Relaxed structures: I-42d CuGaS2(110) on R-3c LaAlO3(11-20)

2 cells of CuGaS2(110) on 2 of LaAlO3(11-20), with [1-10] along [2-201]; the film is strained by +2.1% and +0.7% in the plane and −1.1% along its normal. The learned potential PET-MAD placed the film on the substrate, for up to three pairs of terminations. DFT then relaxed up to 6 Å on each side of the interface, with the rest of the substrate held and the rest of the film rigid, and the same atoms of each slab alone.

The interface (28 Al, 24 Cu, 24 Ga, 28 La, 84 O and 48 S atoms), relaxed in r2SCAN+rVV10:
236
Lattice="-0.0204 7.5582 0 -10.6788 0 0 0 0 53.76" pbc="T T F"
O -9.022 0.021 6.642
O -3.682 0.021 6.642
O -9.048 3.772 6.687
O -3.709 3.772 6.687
O -5.52 5.679 7.489
O -0.18 5.679 7.489
La -8.076 1.896 7.63
La -2.736 1.896 7.63
La -8.083 5.682 7.611
La -2.744 5.682 7.611
O -5.452 1.883 7.656
O -0.112 1.883 7.656
Al -10.53 7.535 7.734
Al -5.19 7.535 7.734
Al -10.54 3.81 7.756
Al -5.201 3.81 7.756
O -6.767 3.824 8.839
O -1.428 3.824 8.839
O -6.718 7.517 8.917
O -1.378 7.517 8.917
O -9.489 3.871 9.228
O -4.15 3.871 9.228
O -9.435 7.45 9.159
O -4.096 7.45 9.159
O -8.032 1.891 10.23
O -2.693 1.891 10.23
Al -8.014 0.006 10.354
Al -2.675 0.006 10.354
La -5.359 1.877 10.357
La -0.02 1.877 10.357
Al -8.011 3.773 10.353
Al -2.672 3.773 10.353
La -5.397 5.689 10.382
La -0.058 5.689 10.382
O -7.969 5.666 10.473
O -2.629 5.666 10.473
O -6.587 3.672 11.597
O -1.248 3.672 11.597
O -9.346 0.093 11.707
O -6.683 0.099 11.701
O -4.007 0.093 11.707
O -1.344 0.099 11.701
O -9.243 3.693 11.817
O -3.903 3.693 11.817
O -5.355 5.669 12.881
O -0.015 5.669 12.881
Al -5.339 0 13.032
Al 0 0 13.032
La -8.014 1.89 13.032
La -2.675 1.89 13.032
Al -5.35 3.779 13.032
Al -0.01 3.779 13.032
La -8.024 5.669 13.032
La -2.685 5.669 13.032
O -5.345 1.89 13.182
O -0.005 1.89 13.182
O -6.76 3.885 14.294
O -1.42 3.885 14.294
O -9.289 7.452 14.294
O -3.95 7.452 14.294
O -9.43 3.885 14.444
O -4.09 3.885 14.444
O -6.619 7.452 14.444
O -1.28 7.452 14.444
O -8.014 1.89 15.556
O -2.675 1.89 15.556
Al -8.009 0 15.706
Al -2.67 0 15.706
La -5.345 1.89 15.706
La -0.005 1.89 15.706
Al -8.019 3.779 15.706
Al -2.68 3.779 15.706
La -5.355 5.669 15.706
La -0.015 5.669 15.706
O -8.024 5.669 15.857
O -2.685 5.669 15.857
O -9.419 0.106 16.969
O -4.08 0.106 16.969
O -6.609 3.673 16.969
O -1.27 3.673 16.969
O -6.75 0.106 17.119
O -1.41 0.106 17.119
O -9.279 3.673 17.119
O -3.939 3.673 17.119
O -5.355 5.669 18.231
O -0.015 5.669 18.231
Al -5.339 0 18.381
Al 0 0 18.381
La -8.014 1.89 18.381
La -2.675 1.89 18.381
Al -5.35 3.779 18.381
Al -0.01 3.779 18.381
La -8.024 5.669 18.381
La -2.685 5.669 18.381
O -5.345 1.89 18.532
O -0.005 1.89 18.532
O -9.245 7.467 19.583
O -3.917 7.46 19.611
O -9.363 3.873 19.727
O -6.686 3.855 19.733
O -4.013 3.883 19.698
O -1.349 3.871 19.735
O -6.589 7.482 19.846
O -1.245 7.468 19.848
O -2.64 1.887 20.926
O -7.997 1.886 20.964
La -5.379 1.916 21.044
La -0.039 1.901 21.044
La -5.353 5.648 21.022
La -10.691 5.661 21.027
Al -8.032 3.793 21.083
Al -2.704 3.783 21.066
Al -8.046 7.546 21.065
Al -2.695 7.556 21.084
O -7.999 5.674 21.157
O -2.673 5.672 21.189
O -9.528 0.029 22.149
O -4.14 0.073 22.223
O -4.111 3.701 22.238
O -9.4 3.752 22.315
O -6.808 3.722 22.572
O -1.503 3.715 22.597
O -6.912 0.051 22.682
O -1.549 0.066 22.672
O -5.398 5.673 23.501
Al -10.618 0.018 23.591
Al -5.304 0.009 23.566
O -0.013 1.895 23.604
Al -10.635 3.763 23.583
Al -5.268 3.772 23.608
O -0.107 5.663 23.557
O -5.405 1.885 23.67
La -2.786 5.652 23.816
La -8.13 1.883 23.889
La -2.805 1.909 23.938
La -8.135 5.678 23.855
O -3.902 3.82 24.825
O -9.251 7.536 24.779
O -9.457 3.8 24.995
O -4.117 7.515 24.959
Cu -10.577 0.015 26.408
S -1.186 1.893 26.424
Cu -5.267 3.792 26.413
S -1.139 5.612 26.449
S -6.554 5.664 26.386
S -6.467 1.819 26.472
Ga -5.152 7.426 26.542
Ga -10.484 3.677 26.567
Ga -7.83 1.84 28.324
Cu -2.493 1.894 28.276
S -3.84 3.75 28.27
Ga -2.503 5.624 28.306
Cu -7.83 5.671 28.265
S -9.183 7.525 28.27
S -3.786 7.534 28.337
S -9.106 3.757 28.353
S -1.145 1.85 30.143
Ga -5.168 3.747 30.146
S -6.493 5.632 30.141
Ga -10.518 7.522 30.144
S -6.472 1.844 30.165
Cu -10.527 3.734 30.159
S -1.149 5.623 30.155
Cu -5.192 7.513 30.155
Cu -7.84 1.849 32
Ga -2.487 1.848 32.002
S -9.158 3.739 31.998
S -3.818 3.734 32.006
Ga -7.837 5.627 32.002
Cu -2.51 5.628 32
S -9.167 7.513 32.006
S -3.829 7.518 31.998
S -6.484 1.846 33.851
S -1.143 1.848 33.861
Ga -10.503 3.738 33.857
Cu -5.173 3.736 33.855
S -6.492 5.627 33.861
S -1.154 5.625 33.851
Cu -10.523 7.515 33.855
Ga -5.174 7.517 33.857
Ga -7.826 1.848 35.711
Cu -2.5 1.849 35.709
S -9.157 3.734 35.715
S -3.819 3.739 35.707
Cu -7.85 5.628 35.709
Ga -2.497 5.627 35.711
S -9.168 7.518 35.707
S -3.828 7.513 35.715
S -6.482 1.848 37.57
S -1.144 1.846 37.559
Cu -10.513 3.736 37.564
Ga -5.164 3.738 37.566
S -6.494 5.625 37.559
S -1.153 5.627 37.57
Ga -10.513 7.517 37.566
Cu -5.184 7.515 37.564
Cu -7.84 1.849 39.418
Ga -2.487 1.848 39.42
S -9.158 3.739 39.416
S -3.818 3.734 39.424
Ga -7.837 5.627 39.42
Cu -2.51 5.628 39.418
S -9.167 7.513 39.424
S -3.829 7.518 39.416
S -6.484 1.846 41.269
S -1.143 1.848 41.279
Ga -10.503 3.738 41.275
Cu -5.173 3.736 41.273
S -6.492 5.627 41.279
S -1.154 5.625 41.269
Cu -10.523 7.515 41.273
Ga -5.174 7.517 41.275
Ga -7.818 1.823 43.133
S -9.136 3.721 43.132
S -3.833 3.736 43.114
Ga -2.488 5.602 43.133
S -9.182 7.516 43.114
S -3.807 7.501 43.132
Cu -2.504 1.859 43.158
Cu -7.854 5.638 43.158
S -6.428 1.815 44.959
S -1.093 1.915 44.987
Ga -5.205 3.766 44.983
S -1.099 5.595 44.959
S -6.443 5.694 44.987
Ga -10.555 7.545 44.983
Cu -4.925 0.004 45.139
Cu -10.275 3.783 45.139
Ga -2.928 1.71 46.295
Cu -8.202 1.892 46.31
Ga -8.277 5.489 46.295
Cu -2.873 5.671 46.31
S -3.865 3.697 46.816
S -9.214 7.476 46.816
S -9.172 3.701 47.128
S -3.843 7.48 47.128

The strained slab of I-42d CuGaS2(110) alone (24 Cu, 24 Ga and 48 S atoms), relaxed in r2SCAN+rVV10:
96
Lattice="-0.0204 7.5582 0 -10.6788 0 0 0 0 34.56" pbc="T T F"
S -1.166 1.812 6.801
S -6.516 5.591 6.802
S -6.521 1.821 7.087
S -1.191 5.601 7.087
Cu -0.179 0.012 7.585
Ga -0.253 3.608 7.61
Cu -5.529 3.791 7.585
Ga -5.603 7.387 7.61
Cu -2.299 1.895 8.774
Cu -7.648 5.674 8.774
S -3.756 0.025 8.932
Ga -7.859 1.875 8.924
S -9.105 3.804 8.932
Ga -2.53 5.655 8.924
S -3.767 3.709 8.958
S -9.117 7.488 8.958
S -6.497 1.843 10.8
S -1.123 1.831 10.783
Ga -5.156 3.712 10.794
Cu -10.511 3.75 10.762
S -6.472 5.61 10.783
S -1.168 5.623 10.8
Ga -10.506 7.491 10.795
Cu -5.181 7.53 10.762
Cu -7.837 1.843 12.644
Ga -2.485 1.842 12.646
S -9.156 3.733 12.641
S -3.815 3.728 12.649
Ga -7.834 5.621 12.646
Cu -2.508 5.622 12.644
S -9.165 7.507 12.649
S -3.827 7.512 12.641
S -6.481 1.84 14.494
S -1.14 1.842 14.504
Ga -10.501 3.732 14.5
Cu -5.171 3.73 14.498
S -6.49 5.621 14.504
S -1.152 5.619 14.494
Cu -10.521 7.509 14.498
Ga -5.171 7.511 14.5
Ga -7.824 1.842 16.355
Cu -2.498 1.843 16.353
S -9.155 3.728 16.358
S -3.816 3.733 16.35
Cu -7.848 5.622 16.353
Ga -2.495 5.621 16.355
S -9.166 7.512 16.35
S -3.826 7.507 16.358
S -6.48 1.842 18.213
S -1.142 1.84 18.203
Cu -10.511 3.73 18.207
Ga -5.161 3.732 18.209
S -6.492 5.619 18.203
S -1.151 5.621 18.213
Ga -10.511 7.511 18.209
Cu -5.181 7.509 18.207
Cu -7.837 1.843 20.062
Ga -2.485 1.842 20.063
S -9.156 3.733 20.059
S -3.815 3.728 20.067
Ga -7.834 5.621 20.063
Cu -2.508 5.622 20.062
S -9.165 7.507 20.067
S -3.827 7.512 20.059
S -6.481 1.84 21.912
S -1.14 1.842 21.922
Ga -10.501 3.732 21.918
Cu -5.171 3.73 21.916
S -6.49 5.621 21.922
S -1.152 5.619 21.912
Cu -10.521 7.509 21.916
Ga -5.171 7.511 21.918
Ga -7.815 1.817 23.776
Cu -2.502 1.853 23.801
S -9.134 3.715 23.775
S -3.831 3.731 23.758
Cu -7.851 5.632 23.801
Ga -2.486 5.596 23.776
S -9.18 7.51 23.758
S -3.805 7.495 23.775
S -6.426 1.809 25.602
S -1.091 1.909 25.631
Ga -5.203 3.76 25.626
S -1.096 5.588 25.602
S -6.44 5.688 25.631
Ga -10.552 7.539 25.626
Cu -10.273 3.777 25.782
Cu -4.943 7.556 25.782
Ga -2.926 1.704 26.938
Ga -8.275 5.483 26.938
Cu -8.2 1.886 26.953
Cu -2.871 5.665 26.953
S -3.863 3.691 27.459
S -9.212 7.47 27.459
S -9.17 3.695 27.772
S -3.841 7.474 27.772

The interface (28 Al, 24 Cu, 24 Ga, 28 La, 84 O and 48 S atoms), relaxed in r2SCAN+rVV10:
236
Lattice="-0.0204 7.5582 0 -10.6788 0 0 0 0 53.76" pbc="T T F"
O -7.018 0.018 6.58
O -1.679 0.018 6.58
O -9.016 3.761 6.577
O -3.677 3.761 6.577
La -8.016 1.891 7.545
La -2.677 1.891 7.545
O -10.692 5.671 7.484
La -8.026 5.672 7.503
O -5.353 5.671 7.484
La -2.687 5.672 7.503
O -5.345 1.888 7.608
O -0.005 1.888 7.608
Al -10.479 3.797 7.67
Al -5.139 3.797 7.67
Al -5.572 7.542 7.671
Al -0.233 7.542 7.671
O -6.788 3.825 8.68
O -1.448 3.825 8.68
O -9.264 7.513 8.689
O -3.925 7.513 8.689
O -9.502 3.83 9.18
O -4.162 3.83 9.18
O -6.55 7.504 9.18
O -1.21 7.504 9.18
O -8.012 1.89 10.164
O -2.673 1.89 10.164
Al -8.012 0.007 10.268
Al -2.673 0.007 10.268
La -5.344 1.89 10.271
La -0.005 1.89 10.271
Al -8.017 3.771 10.267
Al -2.678 3.771 10.267
La -5.354 5.671 10.291
La -0.015 5.671 10.291
O -8.025 5.668 10.359
O -2.686 5.668 10.359
O -9.459 0.08 11.484
O -4.12 0.08 11.484
O -6.569 3.7 11.482
O -1.229 3.7 11.482
O -6.806 0.086 11.749
O -1.466 0.086 11.749
O -9.224 3.691 11.75
O -3.884 3.691 11.75
O -5.355 5.669 12.794
O -0.015 5.669 12.794
Al -5.339 0 12.945
Al 0 0 12.945
La -8.014 1.89 12.945
La -2.675 1.89 12.945
Al -5.35 3.779 12.945
Al -0.01 3.779 12.945
La -8.024 5.669 12.945
La -2.685 5.669 12.945
O -5.345 1.89 13.095
O -0.005 1.89 13.095
O -6.76 3.885 14.207
O -1.42 3.885 14.207
O -9.289 7.452 14.207
O -3.95 7.452 14.207
O -9.43 3.885 14.357
O -4.09 3.885 14.357
O -6.619 7.452 14.357
O -1.28 7.452 14.357
O -8.014 1.89 15.469
O -2.675 1.89 15.469
Al -8.009 0 15.62
Al -2.67 0 15.62
La -5.345 1.89 15.62
La -0.005 1.89 15.62
Al -8.019 3.779 15.62
Al -2.68 3.779 15.62
La -5.355 5.669 15.62
La -0.015 5.669 15.62
O -8.024 5.669 15.77
O -2.685 5.669 15.77
O -9.419 0.106 16.882
O -4.08 0.106 16.882
O -6.609 3.673 16.882
O -1.27 3.673 16.882
O -6.75 0.106 17.032
O -1.41 0.106 17.032
O -9.279 3.673 17.032
O -3.939 3.673 17.032
O -5.355 5.669 18.144
O -0.015 5.669 18.144
Al -5.339 0 18.294
Al 0 0 18.294
La -8.014 1.89 18.294
La -2.675 1.89 18.294
Al -5.35 3.779 18.294
Al -0.01 3.779 18.294
La -8.024 5.669 18.294
La -2.685 5.669 18.294
O -5.345 1.89 18.445
O -0.005 1.89 18.445
O -6.799 3.865 19.506
O -1.458 3.872 19.534
O -9.207 7.474 19.45
O -3.873 7.466 19.48
O -9.468 3.849 19.775
O -4.126 3.859 19.796
O -6.569 7.484 19.762
O -1.226 7.48 19.796
O -8.012 1.899 20.884
La -5.365 1.894 20.945
O -2.665 1.898 20.899
La -0.014 1.909 20.95
Al -8 3.791 20.989
Al -2.667 3.789 21.015
La -10.689 5.662 20.962
La -5.372 5.674 20.956
Al -8.047 7.549 20.974
Al -2.695 7.552 20.996
O -8.035 5.662 21.068
O -2.68 5.665 21.133
O -9.59 0.052 21.941
O -4.165 0.056 22.028
O -6.519 3.744 22.102
O -1.239 3.725 22.194
O -6.833 0.034 22.513
O -9.179 3.74 22.613
O -1.548 0.045 22.681
O -3.816 3.737 22.691
Al -5.219 0.017 23.433
Al -10.468 0.014 23.495
O -5.36 5.692 23.525
O -0.041 5.694 23.516
O -5.382 1.86 23.61
O -0.008 1.866 23.647
Al -5.462 3.76 23.568
Al -0.086 3.769 23.553
La -7.96 1.916 23.842
La -7.963 5.637 23.802
La -2.647 5.662 23.799
La -2.636 1.915 23.873
O -8.963 7.547 24.448
O -3.928 7.544 24.669
O -6.728 3.799 24.84
O -1.203 3.794 24.995
Cu -5.403 3.777 26.382
S -9.365 5.462 26.469
Ga -4.515 0.136 26.554
S -9.425 1.912 26.583
S -3.751 2.21 26.606
Ga -0.144 3.783 26.6
S -3.84 5.526 26.676
Cu -10.285 7.401 26.977
S -6.511 0.013 28.011
Cu -7.924 5.71 28.228
Ga -7.885 1.887 28.288
S -6.631 3.802 28.347
S -1.321 7.523 28.423
Cu -2.562 1.87 28.51
Ga -2.555 5.571 28.549
S -1.251 3.725 28.564
Cu -5.384 7.52 30.049
S -9.186 1.847 30.208
Ga -5.272 3.75 30.2
S -9.208 5.685 30.183
Ga -10.56 7.549 30.238
S -3.997 1.839 30.268
Cu -10.436 3.76 30.297
S -4.005 5.67 30.29
Cu -7.892 1.868 32.071
Ga -2.565 1.869 32.073
S -6.584 3.761 32.077
S -1.244 3.757 32.068
Ga -7.915 5.648 32.073
Cu -2.562 5.647 32.071
S -6.593 7.536 32.068
S -1.255 7.541 32.077
S -9.248 1.871 33.921
S -3.91 1.868 33.932
Ga -10.578 3.758 33.927
Cu -5.228 3.76 33.925
S -9.259 5.647 33.932
S -3.918 5.65 33.921
Cu -10.578 7.539 33.925
Ga -5.249 7.537 33.927
Ga -7.905 1.869 35.782
Cu -2.552 1.868 35.78
S -6.583 3.757 35.777
S -1.245 3.761 35.785
Cu -7.902 5.647 35.78
Ga -2.575 5.648 35.782
S -6.594 7.541 35.785
S -1.254 7.536 35.777
S -9.249 1.868 37.641
S -3.908 1.871 37.63
Cu -10.568 3.76 37.634
Ga -5.238 3.758 37.636
S -9.258 5.65 37.63
S -3.92 5.647 37.641
Ga -10.588 7.537 37.636
Cu -5.239 7.539 37.634
Cu -7.892 1.868 39.489
Ga -2.565 1.869 39.491
S -6.584 3.761 39.494
S -1.244 3.757 39.486
Ga -7.915 5.648 39.491
Cu -2.562 5.647 39.489
S -6.593 7.536 39.486
S -1.255 7.541 39.494
S -9.248 1.871 41.339
S -3.91 1.868 41.349
Ga -10.578 3.758 41.345
Cu -5.228 3.76 41.343
S -9.259 5.647 41.349
S -3.918 5.65 41.339
Cu -10.578 7.539 41.343
Ga -5.249 7.537 41.345
Ga -7.914 1.893 43.203
Cu -2.548 1.857 43.229
S -6.569 3.759 43.185
S -1.266 3.774 43.203
Cu -7.898 5.636 43.229
Ga -2.584 5.672 43.203
S -1.24 7.538 43.185
S -6.615 7.553 43.203
S -9.303 1.901 45.029
S -3.974 5.68 45.029
S -3.959 1.802 45.058
Ga -5.197 3.729 45.054
S -9.309 5.581 45.058
Ga -10.546 7.508 45.054
Cu -0.127 3.713 45.21
Cu -5.477 7.492 45.21
Cu -7.529 1.824 46.38
Ga -2.124 2.006 46.365
Cu -2.2 5.603 46.38
Ga -7.474 5.785 46.365
S -1.187 0.019 46.886
S -6.537 3.798 46.886
S -6.559 0.015 47.199
S -1.23 3.794 47.199

The interface (28 Al, 24 Cu, 24 Ga, 28 La, 84 O and 48 S atoms), relaxed in r2SCAN+rVV10:
236
Lattice="-0.0204 7.5582 0 -10.6788 0 0 0 0 53.76" pbc="T T F"
O -8.99 0.021 6.566
O -3.65 0.021 6.566
O -7.043 3.759 6.567
O -1.704 3.759 6.567
La -8.025 5.67 7.506
O -5.355 5.668 7.461
La -2.686 5.67 7.506
O -0.015 5.668 7.461
O -10.682 1.89 7.594
La -8.014 1.893 7.551
O -5.343 1.89 7.594
La -2.674 1.893 7.551
Al -5.569 3.799 7.655
Al -0.229 3.799 7.655
Al -10.48 7.539 7.655
Al -5.141 7.539 7.655
O -9.275 3.832 8.72
O -3.936 3.832 8.72
O -6.774 7.505 8.715
O -1.435 7.505 8.715
O -6.558 3.844 9.145
O -1.219 3.844 9.145
O -9.491 7.489 9.143
O -4.151 7.489 9.143
O -8.014 1.889 10.153
O -2.675 1.889 10.153
Al -8.024 0.007 10.27
Al -2.685 0.007 10.27
La -5.345 1.892 10.275
La -0.006 1.892 10.275
Al -8.004 3.772 10.271
Al -2.665 3.772 10.271
La -5.355 5.67 10.289
La -0.016 5.67 10.289
O -8.023 5.67 10.375
O -2.683 5.67 10.375
O -6.634 0.082 11.563
O -1.295 0.082 11.563
O -9.393 3.697 11.566
O -4.053 3.697 11.566
O -9.291 0.105 11.673
O -3.952 0.105 11.673
O -6.736 3.671 11.672
O -1.396 3.671 11.672
O -5.355 5.669 12.797
O -0.015 5.669 12.797
Al -5.339 0 12.948
Al 0 0 12.948
La -8.014 1.89 12.948
La -2.675 1.89 12.948
Al -5.35 3.779 12.948
Al -0.01 3.779 12.948
La -8.024 5.669 12.948
La -2.685 5.669 12.948
O -5.345 1.89 13.098
O -0.005 1.89 13.098
O -6.76 3.885 14.21
O -1.42 3.885 14.21
O -9.289 7.452 14.21
O -3.95 7.452 14.21
O -9.43 3.885 14.361
O -4.09 3.885 14.361
O -6.619 7.452 14.361
O -1.28 7.452 14.361
O -8.014 1.89 15.472
O -2.675 1.89 15.472
Al -8.009 0 15.623
Al -2.67 0 15.623
La -5.345 1.89 15.623
La -0.005 1.89 15.623
Al -8.019 3.779 15.623
Al -2.68 3.779 15.623
La -5.355 5.669 15.623
La -0.015 5.669 15.623
O -8.024 5.669 15.773
O -2.685 5.669 15.773
O -9.419 0.106 16.885
O -4.08 0.106 16.885
O -6.609 3.673 16.885
O -1.27 3.673 16.885
O -6.75 0.106 17.035
O -1.41 0.106 17.035
O -9.279 3.673 17.035
O -3.939 3.673 17.035
O -5.355 5.669 18.147
O -0.015 5.669 18.147
Al -5.339 0 18.298
Al 0 0 18.298
La -8.014 1.89 18.298
La -2.675 1.89 18.298
Al -5.35 3.779 18.298
Al -0.01 3.779 18.298
La -8.024 5.669 18.298
La -2.685 5.669 18.298
O -5.345 1.89 18.448
O -0.005 1.89 18.448
O -9.272 3.893 19.532
O -3.941 3.883 19.565
O -6.728 7.447 19.592
O -1.386 7.448 19.619
O -6.63 3.863 19.69
O -1.284 3.865 19.727
O -9.402 7.477 19.698
O -4.06 7.485 19.716
O -8.013 1.88 20.852
O -2.645 1.881 20.899
La -5.364 1.884 20.953
La -0.007 1.868 20.959
Al -8.051 3.786 20.976
Al -2.7 3.791 21.001
La -10.681 5.668 20.966
La -5.365 5.66 20.956
Al -7.991 7.549 20.992
Al -2.657 7.545 21.016
O -8.034 5.677 21.104
O -2.702 5.675 21.134
O -9.584 3.716 21.979
O -6.53 0.06 22.145
O -4.147 3.683 22.078
O -1.257 0.04 22.24
O -6.819 3.723 22.479
O -9.197 0.06 22.582
O -3.835 0.066 22.665
O -1.538 3.758 22.658
Al -10.468 3.763 23.517
Al -5.226 3.758 23.454
O -5.372 5.637 23.507
Al -5.459 0.013 23.588
Al -0.08 0.028 23.569
O -0.045 1.924 23.632
O -10.68 5.648 23.559
O -5.383 1.917 23.674
La -7.969 5.698 23.781
La -2.643 5.7 23.809
La -7.954 1.853 23.869
La -2.641 1.891 23.852
O -8.932 3.794 24.465
O -3.907 3.807 24.684
O -6.75 7.508 24.857
O -1.203 7.526 25.015
Cu -5.411 7.543 26.388
S -9.35 1.695 26.508
Ga -0.127 0.002 26.616
Ga -4.51 3.947 26.567
S -9.427 5.705 26.576
S -3.739 6.019 26.59
S -3.83 1.77 26.692
Cu -10.269 3.643 26.989
S -6.509 3.814 28.019
Cu -7.894 1.95 28.251
Ga -7.89 5.683 28.286
S -6.611 0.038 28.356
S -1.307 3.764 28.432
Cu -2.573 5.668 28.511
Ga -2.537 1.81 28.559
S -1.256 7.521 28.579
Cu -5.367 3.756 30.059
S -9.191 1.923 30.194
Ga -10.542 3.789 30.247
S -9.187 5.643 30.211
Ga -5.274 7.544 30.21
S -3.987 1.906 30.3
S -4 5.633 30.275
Cu -10.437 7.555 30.307
Ga -7.897 1.885 32.082
Cu -2.545 1.884 32.08
S -6.576 3.773 32.077
S -1.237 3.778 32.085
Cu -7.894 5.663 32.08
Ga -2.568 5.664 32.082
S -6.587 7.557 32.085
S -1.247 7.552 32.077
S -9.242 1.885 33.94
S -3.901 1.887 33.93
Cu -10.561 3.776 33.934
Ga -5.231 3.774 33.936
S -9.25 5.666 33.93
S -3.913 5.664 33.94
Ga -10.581 7.553 33.936
Cu -5.231 7.555 33.934
Cu -7.884 1.884 35.789
Ga -2.558 1.885 35.791
S -6.577 3.778 35.794
S -1.236 3.773 35.786
Ga -7.908 5.664 35.791
Cu -2.555 5.663 35.789
S -6.586 7.552 35.786
S -1.248 7.557 35.794
S -9.24 1.887 37.639
S -3.902 1.885 37.649
Ga -10.57 3.774 37.645
Cu -5.221 3.776 37.643
S -9.252 5.664 37.649
S -3.911 5.666 37.639
Cu -10.571 7.555 37.643
Ga -5.241 7.553 37.645
Ga -7.897 1.885 39.499
Cu -2.545 1.884 39.498
S -6.576 3.773 39.495
S -1.237 3.778 39.503
Cu -7.894 5.663 39.498
Ga -2.568 5.664 39.499
S -6.587 7.557 39.503
S -1.247 7.552 39.495
S -3.901 1.887 41.348
S -9.25 5.666 41.348
S -9.242 1.885 41.358
Cu -10.561 3.776 41.352
Ga -5.231 3.774 41.354
S -3.913 5.664 41.358
Ga -10.581 7.553 41.354
Cu -5.231 7.555 41.352
S -1.248 0.011 43.211
Cu -7.88 1.874 43.238
Ga -2.567 1.909 43.212
S -6.598 3.79 43.211
S -1.222 3.775 43.194
Ga -7.916 5.689 43.212
Cu -2.551 5.653 43.238
S -6.572 7.554 43.194
S -3.957 1.917 45.038
S -9.306 5.696 45.038
S -9.291 1.818 45.067
Ga -10.529 3.746 45.062
S -3.962 5.597 45.067
Ga -5.2 7.525 45.062
Cu -5.459 3.729 45.219
Cu -0.13 7.508 45.219
Cu -2.182 1.841 46.389
Ga -7.457 2.022 46.374
Cu -7.532 5.62 46.389
Ga -2.127 5.802 46.374
S -6.519 0.036 46.895
S -1.19 3.815 46.895
S -1.212 0.031 47.208
S -6.562 3.81 47.208
